Relaxed structures from a DFT study of one Cs atom on free-standing graphene with a six-atom hole (one ring) whose 6 rim atoms each carry one F

They can include metastable forms and reference structures, such as a clean host or a free molecule. Learned potentials proposed many of the starting structures, and made any amorphous part.

A slab (C66CsF6), relaxed in r2SCAN+rVV10:
73
Lattice="14.7285 0 0 -7.3642 12.7552 0 0 0 14" pbc="T T F"
F 13.219 0.872 5.137
F 1.519 0.86 5.284
F 7.379 11.008 5.28
C 12.174 1.474 5.716
C 2.552 1.464 5.881
C 0.004 7.088 5.93
C -1.223 7.793 5.933
C 1.231 7.792 5.933
C -1.22 9.207 5.942
C 1.227 9.206 5.929
C 7.373 9.811 5.878
C 0.003 9.917 5.933
C 11.035 0.716 5.991
C 12.261 2.84 5.993
C -1.224 4.971 5.969
C 1.232 4.965 6
C -2.456 5.672 6.022
C 0.004 5.672 5.957
C -2.454 7.084 5.99
C 2.461 7.082 5.997
C -3.671 9.206 6.03
C 3.68 9.204 5.998
C -2.447 9.916 5.991
C 2.454 9.914 5.956
C -2.445 11.33 6.03
C 0.001 11.337 5.99
C 2.446 11.328 5.968
C 1.223 12.045 6.021
C 3.672 12.039 6.049
C 3.697 0.713 6.129
C 2.473 2.835 6.11
C -1.226 3.555 6.051
C 1.231 3.551 6.107
C 2.463 5.668 6.053
C -3.679 7.79 6.06
C 3.686 7.787 6.052
C 6.145 9.195 6.106
C 8.595 9.196 6.129
C -4.894 9.913 6.15
C 4.905 9.912 6.103
C -3.669 12.037 6.15
C -1.222 12.046 6.06
C 6.144 0.702 6.214
C 8.59 0.703 6.174
C 9.811 1.42 6.172
C 9.815 2.836 6.232
C 3.692 3.544 6.249
C 11.039 3.547 6.173
C 3.685 4.962 6.215
C 11.049 4.963 6.175
C 4.909 7.082 6.214
C 9.827 7.082 6.215
C 6.14 7.784 6.247
C 4.919 1.42 6.255
C 7.366 1.412 6.26
C 4.917 2.834 6.293
C 7.366 2.832 6.327
C -0.003 2.939 6.287
C 6.143 3.543 6.338
C 8.589 3.544 6.314
C 6.141 4.957 6.341
C 8.594 4.959 6.328
C 4.91 5.668 6.277
C 7.367 5.663 6.338
C 9.824 5.669 6.26
C 7.367 7.079 6.293
C 8.594 7.784 6.255
C 4.817 11.287 6.284
C -4.817 11.283 6.373
F -0.03 1.708 6.873
F 5.871 11.926 6.868
F -5.868 11.889 6.95
Cs 12.496 1.277 8.863

A slab (C66CsF6), relaxed in r2SCAN+rVV10:
73
Lattice="14.7285 0 0 -7.3642 12.7552 0 0 0 14" pbc="T T F"
F 1.497 0.867 5.073
F 13.228 0.861 5.085
F 7.358 11.024 5.087
C 2.544 1.471 5.653
C 12.181 1.468 5.659
C -0.001 5.675 5.731
C -0.001 7.091 5.694
C -1.228 7.795 5.693
C 1.225 7.795 5.698
C -1.224 9.209 5.695
C 1.222 9.209 5.7
C 7.361 9.816 5.668
C -2.451 9.918 5.734
C -0.001 9.92 5.697
C 2.448 9.917 5.745
C -1.229 4.972 5.767
C 1.229 4.973 5.769
C -2.462 5.672 5.809
C 2.459 5.673 5.815
C -2.458 7.084 5.754
C 2.456 7.085 5.762
C -3.684 7.79 5.814
C 3.68 7.789 5.824
C -3.673 9.205 5.773
C 3.671 9.204 5.785
C -2.444 11.333 5.771
C 0 11.34 5.759
C 2.443 11.332 5.78
C -1.224 12.049 5.814
C 1.22 12.05 5.818
C 3.693 0.718 5.883
C 11.033 0.716 5.889
C 2.468 2.842 5.881
C 12.26 2.841 5.881
C -1.231 3.559 5.886
C 1.229 3.561 5.889
C 6.136 9.196 5.899
C 8.588 9.198 5.894
C -4.899 9.911 5.896
C 4.893 9.909 5.909
C -3.668 12.041 5.891
C 3.665 12.04 5.901
C 6.14 0.706 5.971
C 8.586 0.707 5.973
C 4.916 1.424 6.008
C 7.362 1.415 6.031
C 9.808 1.423 6.011
C 4.913 2.838 6.05
C 9.813 2.837 6.049
C 3.689 3.549 6.009
C 11.036 3.549 6.006
C 3.681 4.966 5.976
C 11.045 4.964 5.968
C 4.905 5.67 6.04
C 9.819 5.671 6.031
C 4.904 7.083 5.984
C 9.822 7.083 5.973
C 6.134 7.784 6.023
C 8.589 7.785 6.017
C 7.363 2.835 6.097
C 0 2.958 6.102
C 6.139 3.546 6.097
C 8.586 3.546 6.095
C 6.136 4.96 6.102
C 8.59 4.96 6.098
C 7.362 5.664 6.101
C 7.363 7.08 6.059
C -4.804 11.277 6.106
C 4.801 11.276 6.12
F 0.001 1.738 6.722
F -5.86 11.889 6.72
F 5.857 11.887 6.737
Cs 0.008 0.005 8.927

A slab (C66CsF6, net moment 0.6 μB), relaxed in r2SCAN+rVV10:
73
Lattice="14.7285 0 0 -7.3642 12.7552 0 0 0 14" pbc="T T F"
F -5.604 11.738 5.052
C -4.736 11.237 5.937
C -4.886 9.898 6.346
C -3.651 12.037 6.346
C 3.691 0.72 6.512
F 1.345 0.835 6.469
C 8.585 9.197 6.512
F 7.314 11.172 6.47
F 13.285 0.833 6.641
C 2.521 1.476 6.637
C 7.347 9.833 6.637
C 4.914 1.423 6.745
C 8.589 7.787 6.745
C -3.677 9.206 6.656
C -2.451 9.918 6.698
C -2.448 11.336 6.655
C 6.136 0.713 6.839
C 9.815 7.084 6.839
C -3.687 7.796 6.818
C -1.228 9.212 6.815
C -1.231 12.049 6.817
C 2.46 2.835 6.937
C 4.908 2.835 6.87
C 3.687 3.549 6.916
C 3.681 4.965 6.932
C 2.453 5.673 6.893
C 4.906 5.671 6.941
C -2.461 7.09 6.899
C -0.004 7.093 6.9
C 2.451 7.088 6.872
C 4.905 7.084 6.932
C 7.363 7.086 6.87
C -1.23 7.798 6.869
C 1.221 7.798 6.878
C 3.677 7.794 6.893
C 6.134 7.787 6.916
C 1.219 9.212 6.9
C 6.139 9.206 6.938
C -0.005 9.921 6.869
C -0.006 11.34 6.899
C 7.355 1.419 6.995
C 7.357 2.839 7.011
C 6.135 3.546 6.953
C -1.231 4.976 7.042
C 1.223 4.971 6.957
C 6.134 4.961 6.965
C 8.584 4.963 7.011
C -2.464 5.678 7.004
C -0.004 5.678 6.969
C 7.36 5.668 6.953
C 9.812 5.675 6.995
C 3.671 9.21 6.958
C 2.445 9.92 6.969
C 2.44 11.333 7.043
C 1.215 12.05 7.005
C 8.576 0.711 7.097
C 12.192 1.464 7.094
C 8.58 3.549 7.077
C 1.229 3.559 7.124
C 11.036 4.971 7.097
C 4.896 9.911 7.125
C 11.027 0.713 7.242
C 9.797 1.425 7.217
C 9.805 2.842 7.181
C 12.26 2.848 7.242
C -1.228 3.569 7.248
C 11.028 3.558 7.218
C 3.659 12.034 7.249
C 0.014 2.982 7.481
C 4.789 11.252 7.482
F 0.047 1.834 8.214
F 5.8 11.797 8.215
Cs -6.041 11.993 8.948

A slab (C66CsF6), relaxed in r2SCAN+rVV10:
73
Lattice="14.7285 0 0 -7.3642 12.7552 0 0 0 14" pbc="T T F"
F 7.379 10.862 5.058
F 1.579 0.995 5.207
C 7.353 9.776 5.84
C 2.558 1.528 5.943
C 3.687 0.749 6.211
C 6.121 9.22 6.21
C 8.581 9.193 6.181
C -4.909 9.918 6.212
C -3.683 12.066 6.212
C 2.453 2.869 6.323
C -3.679 9.212 6.286
C -2.46 9.932 6.326
C -4.84 11.307 6.318
C -2.453 11.351 6.27
C 4.902 1.446 6.443
C -3.688 7.799 6.43
C 8.58 7.796 6.444
C -1.237 9.225 6.441
C 4.885 9.954 6.375
C -1.238 12.066 6.401
C 6.125 0.729 6.492
C 4.9 2.86 6.518
C 1.207 3.571 6.508
C 3.674 3.568 6.515
C -2.465 7.097 6.539
C 2.44 7.109 6.543
C 7.35 7.1 6.51
C 9.812 7.096 6.522
C -1.239 7.81 6.513
C 1.209 7.813 6.532
C 3.665 7.818 6.524
C 6.123 7.813 6.468
C 1.208 9.228 6.535
C 3.661 9.235 6.501
C -0.015 9.936 6.493
C -0.017 11.356 6.505
F 5.958 12.047 6.498
C 7.345 1.437 6.601
C 7.347 2.857 6.642
C 6.124 3.567 6.604
C 1.212 4.988 6.563
C 3.669 4.987 6.586
C 6.123 4.982 6.622
C -0.017 5.685 6.63
C 2.441 5.694 6.551
C 4.895 5.693 6.61
C 7.349 5.685 6.612
C 9.807 5.684 6.642
C -0.015 7.105 6.56
C 4.895 7.111 6.561
C 2.435 9.941 6.574
C 4.808 11.338 6.565
C 1.2 12.064 6.637
C 8.569 0.729 6.659
C 8.571 3.566 6.708
C 8.575 4.98 6.665
C 11.034 4.976 6.719
C -2.468 5.687 6.691
C 2.421 11.353 6.687
F -5.97 11.945 6.729
C 9.785 1.442 6.796
C 0.001 2.929 6.781
C 9.795 2.858 6.802
C -1.24 4.98 6.759
C 3.647 12.061 6.822
F 0.034 1.597 6.89
C -1.233 3.566 6.949
C 11.026 3.562 6.853
C 10.996 0.734 7.022
C 12.244 2.861 7.108
C 12.092 1.501 7.418
F 12.99 0.905 8.256
Cs 7.09 11.064 8.942

A slab (C66F6), relaxed in r2SCAN+rVV10:
72
Lattice="14.7285 0 0 -7.3642 12.7552 0 0 0 14" pbc="T T F"
F -5.643 11.76 5.467
C -4.755 11.248 6.317
C -4.889 9.904 6.699
C -3.657 12.036 6.699
C 3.689 0.719 6.86
F 1.36 0.806 6.936
F 13.291 0.829 6.932
C 8.585 9.199 6.86
F 7.347 11.173 6.938
C 4.911 1.421 7.047
C 2.513 1.457 7.027
C 8.588 7.79 7.046
C -3.676 9.21 6.961
C 7.359 9.849 7.028
C -2.45 9.918 6.991
C -2.451 11.333 6.96
C 6.139 0.71 7.113
C 9.818 7.083 7.113
C -3.685 7.794 7.094
C -1.227 7.797 7.135
C -1.224 9.21 7.087
C -0.002 9.919 7.135
C -1.228 12.049 7.093
C 7.357 1.417 7.249
C 4.907 2.833 7.172
C 3.686 3.542 7.235
C 6.136 3.545 7.232
C 3.682 4.963 7.241
C 2.456 5.67 7.203
C 4.907 5.67 7.242
C 7.362 5.667 7.232
C 9.815 5.674 7.249
C -2.459 7.088 7.16
C -0.002 7.092 7.176
C 2.455 7.086 7.174
C 4.907 7.084 7.242
C 7.364 7.088 7.172
C 1.223 7.797 7.163
C 3.681 7.793 7.203
C 6.139 7.792 7.235
C 1.221 9.21 7.176
C -0.004 11.34 7.16
C 8.578 0.709 7.341
C 2.462 2.828 7.287
C 7.359 2.839 7.269
C 8.581 3.549 7.321
C -1.228 4.973 7.307
C 1.222 4.965 7.264
C 6.137 4.96 7.251
C 8.585 4.962 7.269
C 11.039 4.971 7.341
C -2.463 5.676 7.256
C -0.002 5.675 7.25
C 3.675 9.213 7.265
C 6.145 9.208 7.288
C 2.448 9.919 7.251
C 2.443 11.332 7.308
C 1.217 12.05 7.257
C 12.197 1.461 7.355
C 9.808 2.84 7.416
C 11.028 0.714 7.497
C 9.802 1.425 7.457
C 12.26 2.847 7.496
C -1.227 3.573 7.519
C 1.227 3.557 7.452
C 11.031 3.553 7.457
C 4.897 9.914 7.453
C 3.656 12.031 7.52
C 0.004 2.978 7.804
C 4.788 11.262 7.805
F 0.006 1.861 8.532
F 5.755 11.819 8.533
